Relaxed structures: amorphous Si48Al37Zr15 oxynitride with 9% N

A learned potential made each cell by melting and quenching, and DFT then relaxed it at 0 K.

A cell of the glass, with its volume free (Al14N6O60Si18Zr6), relaxed in r2SCAN+rVV10:
104
Lattice="10.9924 0 0 0 10.9924 0 0 0 10.9924" pbc="T T T"
O 3.433 9.476 0.043
N 6.147 10.516 0.568
O 4.726 5.307 0.738
Al 1.357 6.136 0.686
Si 3.713 8.015 0.662
O 9.674 0.848 0.771
O 7.287 5.219 0.951
Al 6.012 1.48 1.095
Zr 9.213 6.259 1.363
O 5.172 8.04 1.39
O 5.902 3.128 1.639
O 4.256 0.843 1.706
Si 5.823 4.693 1.668
N 2.506 7.378 1.715
Si 6.079 9.343 1.79
O 0.101 5.786 1.861
O 7.524 8.654 2.239
Al 9.182 0.991 2.372
O 7.391 1.304 2.447
N 10.03 7.877 2.648
Al 0.898 8.157 2.572
O 1.289 9.805 2.889
O 5.638 5.4 3.111
Si 4.546 0.397 3.231
Si 8.828 8.895 3.201
O 5.396 9.997 3.157
O 8.949 5.353 3.274
O 9.958 2.056 3.424
Al 2.951 6.667 3.362
O 9.218 10.478 3.382
O 2.926 4.951 3.511
Al 10.676 6.057 3.765
O 1.272 7.02 3.932
O 5.323 1.574 4.025
Si 6.925 1.866 3.961
O 7.153 3.456 4.077
O 0.268 4.354 4.137
O 3.227 0.277 4.158
Si 1.845 10.322 4.275
O 4.358 7.21 4.449
Al 0.218 2.309 4.501
Si 1.841 4.402 4.524
Si 8.005 4.757 4.502
Si 5.502 5.922 4.644
O 2.008 2.782 4.663
O 8.379 8.804 4.846
O 0.946 0.543 4.91
O 7.634 0.961 5.07
N 7.136 6.127 5.098
Al 8.726 10.628 5.199
O 2.431 9.189 5.267
O 10.07 6.625 5.421
O 8.892 4.151 5.71
O 4.748 5 5.748
Al 8.411 7.263 5.805
Al 3.883 8.347 5.836
O 1.772 5.175 5.979
Zr 2.646 1.416 6.094
O 10.791 2.427 6.305
O 5.245 9.359 6.335
O 9.699 10.725 6.57
Si 9.665 3.485 6.915
O 4.301 0.763 7.032
O 3.583 7.197 7.131
O 3.051 2.991 7.228
Zr 0.186 6.241 7.168
Zr 3.432 5.12 7.261
Al 10.585 0.913 7.417
O 1.456 0.527 7.469
O 8.601 7.3 7.529
Si 4.672 10.233 7.56
O 8.881 2.41 7.821
O 10.298 4.642 7.825
O 3.265 9.554 7.955
O 6.3 2.252 8.064
O 0.193 7.962 8.246
O 1.858 6.014 8.364
Zr 4.463 2.23 8.725
Zr 2.412 8.002 8.85
Si 7.674 2.038 8.881
O 5.412 10.561 8.948
O 4.266 4.339 9.027
Si 1.43 0.24 9.141
Si 8.091 7.292 9.069
N 10.88 0.958 9.263
O 7.454 5.798 9.375
O 7.13 8.505 9.444
N 8.084 0.545 9.53
O 1.208 9.653 9.532
O 2.869 0.808 9.727
Si 10.748 8.458 9.822
Al 6.877 10.176 9.877
O 7.617 3.188 10.067
O 9.406 7.354 10.085
Si 9.645 0.334 10.25
O 3.658 7.075 10.247
Al 3.656 5.207 10.441
O 9.825 9.688 10.35
O 5.107 1.683 10.527
Si 7.954 4.693 10.459
O 0.823 7.547 10.699
Al 4.213 0.068 10.899
O 2.083 4.823 10.926
O 9.483 4.899 10.914

A cell of the glass, with its volume free (Al14N6O58Si18Zr5), relaxed in r2SCAN+rVV10:
101
Lattice="10.8026 0 0 0 10.8026 0 0 0 10.8026" pbc="T T T"
Al 10.621 1.572 0.085
O 8.813 1.544 0.18
N 3.258 3.316 0.171
Zr 7.615 10.318 0.228
Si 10.208 4.534 0.273
O 5.397 6.186 0.32
Si 0.202 9.586 0.315
O 0.418 3.206 0.425
O 6.384 3.198 0.581
N 8.66 4.223 0.735
O 2.639 6.014 0.804
O 0.423 0.236 1.02
Si 7.939 2.734 0.981
Al 1.969 4.266 1.036
O 0.62 8.139 0.994
O 3.687 8.118 1.023
Zr 7.004 5.461 1.192
O 5.841 0.52 1.337
O 8.386 6.918 1.311
O 0.263 5.358 1.414
Al 2.164 7.584 1.797
Zr 3.821 10.171 1.777
O 3.41 1.369 2.117
Zr 10.057 6.978 2.298
O 7.89 10.289 2.382
O 7.833 2.235 2.491
Al 6.82 0.872 2.816
O 2.223 3.802 2.759
O 2.243 9.199 2.757
O 6.775 5.603 3.143
O 1.368 6.782 3.198
O 10.208 8.902 3.231
O 5.105 9.614 3.17
Si 2.938 2.385 3.297
Al 8.646 9.559 3.785
Al 1.572 5.101 3.919
O 7.14 8.187 3.969
Al 1.02 8.91 4.025
O 4.201 2.865 4.179
Si 7.508 6.524 4.237
N 9.187 6.546 4.23
O 6.123 1.083 4.342
O 1.968 1.557 4.296
O 4.642 7.27 4.312
Si 5.557 8.626 4.31
O 0.241 4.291 4.554
O 2.884 5.379 4.997
Si 5.098 1.953 5.2
O 8.857 10.384 5.249
O 1.758 9.941 5.302
Si 3.765 6.58 5.481
O 0.471 7.824 5.454
Si 2.286 0.693 5.658
O 6.835 6.295 5.677
Si 9.8 7.112 5.733
O 8.321 3.723 5.776
Al 9.962 4.172 5.835
O 5.493 9.203 5.798
N 4.007 0.761 5.964
O 5.803 3.046 6.17
O 3.011 7.684 6.413
O 8.791 8.039 6.543
O 10.037 5.798 6.681
Al 1.487 8.668 6.734
Si 5.076 10.464 6.733
O 4.604 6.006 6.84
Al 9.137 9.732 6.835
N 1.367 1.249 6.948
Si 7.198 3.46 6.882
O 6.364 0.586 6.983
Si 6.246 6.135 7.146
O 10.739 3.64 7.397
O 0 9.538 7.401
O 6.855 4.806 7.781
O 2.454 9.784 7.809
Si 0.978 2.499 7.931
O 7.794 2.43 7.989
O 1.457 6.635 8.026
Al 0.248 5.39 8.097
Al 3.201 6.654 8.056
O 6.375 7.395 8.139
Si 7.31 0.916 8.249
O 4.951 9.749 8.22
O 8.46 10.591 8.235
Al 0.941 10.726 8.264
O 2.081 3.58 8.475
O 4.625 2.725 8.915
Si 5.533 8.441 9.039
O 0.373 1.48 9.171
O 3.686 5.399 9.277
Si 3.457 3.759 9.37
N 3.922 7.826 9.376
Al 3.077 9.547 9.423
O 6.576 0.807 9.702
O 10.388 5.22 9.658
O 1.256 9.699 9.851
O 6.41 8.888 10.307
O 3.741 10.721 10.57
Zr 4.812 1.901 10.797
Si 3.922 6.716 10.769
O 9.43 9.507 10.754

A cell of the glass, with its volume free (Al14N6O60Si18Zr6), relaxed in r2SCAN+rVV10:
104
Lattice="10.9781 0 0 0 10.9781 0 0 0 10.9781" pbc="T T T"
O 0.205 9.952 0.008
O 2.478 10.685 0.045
O 4.581 1.673 0.057
O 7.026 9.005 0.244
Al 9.383 9.607 0.225
O 5.368 4.35 0.317
Al 1.509 3.184 0.745
Si 4.63 3.016 0.848
N 5.637 6.707 0.767
O 9.498 2.424 0.851
O 9.473 5.486 0.912
O 3.138 3.756 1.026
Al 3.064 8.582 1.178
O 1.096 1.577 1.299
Si 6.031 8.266 1.321
O 4.673 9.103 1.465
Al 1.054 10.776 1.483
O 2.855 6.9 1.662
Zr 4.166 5.564 1.846
O 9.322 8.822 1.761
O 0.596 3.841 2.15
Al 10.484 1.891 2.236
O 1.975 9.446 2.285
O 5.179 2.908 2.362
O 10.692 0.17 2.727
Zr 9.344 4.977 2.75
O 6.898 8.178 2.677
Si 8.489 8.28 3.043
O 7.434 4.503 3.167
O 2.744 4.793 3.534
O 9.049 6.795 3.467
O 9.638 2.812 3.557
Si 1.258 4.127 3.633
O 5.15 5.892 3.633
Si 4.936 2.273 3.845
O 3.509 1.599 3.929
Al 2.047 9.006 4.007
O 0.118 5.247 4.071
O 6.041 1.11 4.172
Si 6.328 4.867 4.247
N 8.587 9.284 4.433
O 1.228 2.801 4.527
O 0.547 8.185 4.5
O 3.38 8.07 4.642
O 1.64 10.59 4.709
Zr 10.468 10.181 4.832
Al 2.122 1.327 4.922
N 5.276 3.633 4.894
Si 9.491 2.427 5.144
Zr 3.661 5.64 5.239
Al 0.398 6.582 5.188
O 10.285 1.089 5.502
O 7.934 2.217 5.515
Si 6.797 1.085 5.605
O 6.875 5.578 5.59
O 6.093 8.307 5.641
O 1.899 5.962 5.83
Si 7.561 9.119 5.794
O 9.796 3.757 6.043
Al 4.385 8.497 5.984
N 7.076 10.631 6.379
O 2.56 1.325 6.616
Al 5.464 3.404 6.736
O 10.424 9.453 6.691
O 5.735 1.649 6.819
O 10.483 6.161 6.779
O 4.108 10.043 6.823
N 4.395 6.949 6.992
N 8.109 8.022 7.025
O 4.01 4.422 7.111
Zr 6.565 6.735 7.165
Si 10.391 4.579 7.26
Si 3.094 0.172 7.544
O 6.796 4.059 7.731
Al 5.738 10.895 7.69
O 0.686 3.753 7.862
Zr 9.952 8.062 7.923
Si 3.873 5.765 8.114
O 4.27 0.649 8.631
O 9.338 4.532 8.612
O 1.988 10.736 8.657
O 0.841 8.649 8.789
O 6.287 9.694 8.813
O 2.496 5.964 8.874
Si 7.792 3.87 8.963
O 5.074 5.527 9.148
Si 0.729 2.871 9.229
O 6.821 7.141 9.337
O 10.51 1.798 9.4
O 8.014 2.394 9.535
Al 1.452 7.143 9.519
O 10.792 6.543 9.551
Si 7.217 8.71 9.643
O 8.891 8.787 9.621
O 2.141 2.334 9.815
Si 1.515 9.721 9.922
Al 3.305 0.983 10.108
O 7.479 4.906 10.151
Al 10.099 5.196 10.349
Si 9.197 1.657 10.437
Si 6.078 5.754 10.437
O 0.465 3.991 10.452
O 2.352 8.328 10.524
O 8.763 0.175 10.746

A cell of the glass, with its volume free (Al13N5O56Si17Zr5), relaxed in r2SCAN+rVV10:
96
Lattice="10.5782 0 0 0 10.5782 0 0 0 10.5782" pbc="T T T"
Al 0.282 1.386 0.128
O 2.132 0.576 0.193
Si 1.716 4.314 0.246
O 8.379 8.749 0.229
O 6.897 6.1 0.284
Al 6.779 7.941 0.441
O 9.926 10.451 0.402
Si 3.787 7.614 0.469
O 9.447 2.376 0.557
Si 9.408 3.945 0.667
O 3.103 3.919 0.925
Si 4.404 2.933 1.019
O 5.071 8.447 1.089
O 0.369 4.288 1.236
Si 9.563 9.153 1.342
N 0.413 8.215 1.429
O 5.745 3.631 1.516
O 8.459 4.756 1.725
Si 2.42 0.845 1.82
Al 6.302 5.231 1.85
O 2.98 7.54 1.928
O 1.015 1.727 1.968
N 3.879 1.715 2.202
O 6.992 7.644 2.341
Si 1.722 8.456 2.48
O 4.89 6.01 2.6
O 2.275 10.001 2.606
Al 5.216 7.713 2.738
O 8.916 9.473 2.766
Al 0.504 3.055 3.11
O 1.954 4.003 3.285
Si 8.649 4.967 3.358
O 7.021 5.031 3.581
O 9.186 6.47 3.77
Si 4.383 2.073 3.856
N 9.53 3.689 3.86
O 1.528 7.725 3.908
Zr 7.796 8.437 4.097
O 4.522 3.696 4.186
O 5.381 8.655 4.192
O 5.72 1.404 4.447
Zr 2.822 5.275 4.365
Al 0.028 7.157 4.62
O 3.154 1.502 4.815
O 0.636 2.193 4.812
Al 5.722 4.884 4.759
O 9.662 8.489 5.147
O 4.502 6.135 5.154
O 0.966 5.778 5.272
Al 9.61 2.913 5.502
O 7.726 10.037 5.476
Si 2.035 2.344 5.59
O 6.995 7.345 5.862
O 2.532 3.839 5.985
O 8.255 2.049 6.116
Zr 4.887 8.097 6.116
Zr 6.591 1.099 6.222
O 6.673 4.762 6.228
Al 9.253 9.715 6.278
O 10.524 0.258 6.44
O 10.244 3.967 6.778
Si 0.397 5.376 6.755
O 10.08 6.716 6.933
Si 6.789 6.17 6.993
O 3.165 7.786 7.023
O 5.623 9.791 7.134
O 1.715 1.985 7.22
O 5.465 2.221 7.513
O 5.314 6.602 7.604
Si 0.792 0.631 7.725
O 1.621 5.343 7.817
Al 2.163 3.617 7.998
O 9.086 8.987 7.96
Si 9.28 7.339 8.224
O 1.922 10.209 8.151
N 7.882 6.361 8.279
O 3.823 4.167 8.374
Zr 3.413 6.441 8.495
Si 5.15 3.217 8.732
Si 5.933 9.89 8.788
O 7.311 0.24 8.877
O 10.326 0.944 8.94
O 6.396 4.217 9.066
O 6.29 8.459 9.4
O 4.577 10.44 9.437
Si 7.491 5.295 9.545
O 10.234 7.276 9.472
Al 2.918 10.032 9.533
Al 8.858 10.18 9.466
O 1.406 3.226 9.626
O 8.926 4.607 9.864
N 2.673 8.245 9.93
O 4.69 2.426 10.08
O 1.778 5.832 10.324
O 4.369 6.331 10.283
Al 1.044 7.433 10.448

A cell of the glass, with its volume free (Al14N6O60Si18Zr6), relaxed in r2SCAN+rVV10:
104
Lattice="11.1194 0 0 0 11.1194 0 0 0 11.1194" pbc="T T T"
O 4.559 2.096 0.338
O 8.751 4.928 0.263
O 1.982 8.299 0.336
O 0.605 5.356 0.502
O 1.65 0.866 0.619
O 9.887 7.52 0.627
Zr 1.041 10.044 0.585
O 10.183 10.063 0.557
Si 5.805 3.126 0.711
O 5.59 4.706 0.715
Zr 5.902 9.18 0.747
O 9.468 2.465 0.935
Al 10.04 5.856 0.918
Si 4.496 0.628 1.044
O 3.333 6.245 1.286
Si 9.345 8.854 1.279
O 6.025 0.075 1.493
O 7.734 8.897 1.453
Al 4.744 5.441 2.033
O 4.388 8.984 2.155
O 6.092 2.623 2.294
O 0.994 2.956 2.342
Zr 1.872 4.665 2.258
N 3.596 0.484 2.411
Si 9.583 2.014 2.483
O 3.804 4.048 2.594
O 10.172 5.523 2.589
N 1.636 9.882 2.712
O 8.35 0.931 2.811
O 9.919 9.106 2.834
O 10.66 0.839 2.904
Al 6.617 1.004 2.908
Zr 1.715 1.222 2.952
Si 3.378 9.965 2.993
O 5.622 6.126 3.353
O 9.439 3.208 3.547
Al 9.401 10.69 3.623
Al 4.704 2.834 3.739
Si 9.441 4.829 3.834
Al 0.379 8.977 3.756
O 1.658 5.374 4.023
O 7.924 5.253 4.169
O 5.559 1.122 4.285
O 3.058 2.362 4.26
Si 6.335 5.275 4.528
O 7.942 10.252 4.47
O 3.705 10.036 4.582
O 0.628 7.615 4.729
N 5.598 3.831 4.942
O 10.675 10.165 4.856
O 1.333 0.885 5.085
O 10.363 5.278 5.069
Si 0.684 6.066 5.15
Al 4.777 11.112 5.398
Al 2.433 2.058 5.825
O 7.565 7.933 5.77
Si 7.519 9.562 5.837
Si 0.258 0.019 5.945
O 6.25 5.815 6.206
O 6.04 10.236 6.255
O 10.286 0.998 6.554
O 3.843 1.123 6.613
Al 5.778 4.031 6.738
N 1.149 5.741 6.745
O 1.629 3.036 6.954
Si 7.231 6.921 7.017
O 1.139 10.311 7.022
O 10.225 3.698 7.247
O 8.271 9.924 7.228
Si 0.634 4.248 7.385
O 4.365 3.472 7.692
O 8.413 6.052 7.673
N 7.154 3.471 7.803
O 3.442 7.416 7.786
Si 4.221 1.934 8.033
Al 8.753 4.354 7.96
Al 1.833 6.928 7.962
O 6.348 7.783 8.082
O 0.658 8.117 8.448
Zr 6.753 10.432 8.412
Zr 10.054 1.38 8.491
Si 0.64 9.709 8.472
O 4.609 9.881 8.479
O 5.651 1.349 8.622
Al 4.72 8.092 8.64
O 7.991 0.983 8.892
O 10.462 10.543 8.906
Si 7.021 2.326 9.022
O 0.684 4.64 8.997
O 3.168 1.356 9.164
O 0.506 1.909 9.421
O 9.204 3.26 9.459
Al 3.455 10.693 9.461
O 1.805 10.171 9.59
O 2.419 6.221 9.924
O 6.749 9.626 10.156
Si 1.49 4.909 10.325
Al 1.891 1.998 10.401
O 4.508 7.821 10.496
N 7.043 2.765 10.715
O 2.311 3.641 10.875
Si 8.634 3.398 10.982
O 4.192 10.618 11.034
Si 3.093 7.219 11.112

A cell of the glass, with its volume free (Al14N6O58Si18Zr5), relaxed in r2SCAN+rVV10:
101
Lattice="10.934 0 0 0 10.934 0 0 0 10.934" pbc="T T T"
O 1.893 3.868 0.1
Al 8.071 6.964 0.054
O 7.007 8.446 0.107
O 4.245 9.192 0.269
O 9.212 0.598 0.784
O 1.646 9.7 0.897
Al 6.804 3.976 0.953
O 5.198 7.001 1
O 4.187 1.791 1.112
O 6.19 10.841 1.106
O 9.361 6.779 1.165
Al 5.662 8.944 1.305
O 5.067 4.525 1.417
Si 10.906 6.596 1.511
Si 5.171 0.864 1.988
Si 4.757 5.969 2.198
O 0.916 7.773 2.318
Al 9.541 0.328 2.437
O 7.597 3.707 2.436
O 3.165 6.158 2.427
Al 0.781 9.633 2.384
O 0.392 0.526 2.66
N 0.516 5.465 2.662
O 9.901 9.486 2.705
O 4.24 10.615 2.65
O 6.055 8.6 3.008
O 5.992 1.693 3.074
Si 1.777 6.533 3.165
O 8.652 1.426 3.352
Si 7.43 2.441 3.437
O 5.546 6.176 3.599
O 1.991 9.66 3.807
O 2.589 1.295 3.861
O 0.461 2.83 3.908
Si 3.241 10.758 3.889
Si 0.95 1.355 3.99
Al 10.839 4.407 4.059
Al 9.164 8.657 4.124
Si 6.412 7.509 4.159
N 8.08 7.18 4.262
O 9.242 4.743 4.513
O 8.078 9.898 4.647
O 1.974 6.912 4.693
O 7.214 2.833 4.988
O 10.639 8.46 5.141
O 0.555 0.446 5.281
Si 8.488 5.891 5.301
Al 0.921 9.709 5.332
O 3.999 10.47 5.272
O 0.691 4.894 5.713
O 5.937 7.802 5.789
O 7.203 5.39 6.149
Si 7.83 10.215 6.181
Si 4.828 0.36 6.404
Zr 0.81 6.893 6.372
N 4.788 2.011 6.481
O 9.553 6.446 6.52
O 6.276 10.625 6.466
O 10.445 2.756 6.608
Zr 6.444 3.577 6.566
O 8.769 0.478 6.652
O 2.171 3.014 6.734
O 1.708 8.944 6.666
Si 0.73 3.729 6.891
O 4.41 4.468 7.103
O 8.277 8.932 7.1
Si 3.682 2.976 7.306
Si 5.698 7.784 7.401
O 4.052 7.809 7.495
Al 9.229 7.668 7.746
O 3.804 10.746 7.736
O 2.176 6.156 7.777
Al 2.945 9.128 7.821
Zr 9.251 1.86 7.854
O 7.602 2.955 8.005
Al 3.939 5.935 8.021
O 10.896 7.665 8.288
O 0.488 4.3 8.407
O 5.767 6.431 8.42
O 6.137 8.905 8.495
N 3.656 2.511 8.955
Si 3.993 0.861 9.122
O 10.3 1.038 9.344
O 8.374 7.659 9.32
O 5.478 0.537 9.481
O 2.229 8.834 9.466
Si 7.395 9.09 9.499
N 7.987 10.64 9.646
Zr 1.633 5.28 9.715
N 3.799 5.371 9.823
Al 0.523 8.322 9.82
O 2.855 0.267 10.094
Al 5.401 6.146 10.307
Si 9.564 10.885 10.294
O 10.331 9.461 10.377
Al 6.779 0.853 10.564
Si 2.833 9.753 10.804
O 6.648 2.564 10.928
Zr 3.762 3.361 10.9
O 7.052 5.512 10.853
O 0.665 6.777 10.874
